Relaxed structures: NiAl with Sb on 1 of 10 Al sites

The cell and atoms relaxed within their starting symmetry. The learned potential PET-MAD chose the sites of any additives.

The crystal (Al9Ni10Sb), relaxed in r2SCAN:
{"group": "P-1", "cell": {"a": 6.465, "b": 6.47, "c": 6.479, "alpha": 90.1, "beta": 101.51, "gamma": 113.55}, "sites": [["Al", "1d", 0.5, 0, 0], ["Al", "2i", 0, 0.2041, 0.0917], ["Al", "2i", 0.0009, 0.4077, 0.7038], ["Al", "2i", 0.4906, 0.7975, 0.3971], ["Al", "2i", 0.4996, 0.5976, 0.8003], ["Ni", "2i", 0.2506, 0.6003, 0.0493], ["Ni", "2i", 0.2549, 0.407, 0.4489], ["Ni", "2i", 0.255, 0.0029, 0.2445], ["Ni", "2i", 0.2551, 0.7959, 0.6543], ["Ni", "2i", 0.2551, 0.2028, 0.8571], ["Sb", "1b", 0, 0, 0.5]]}
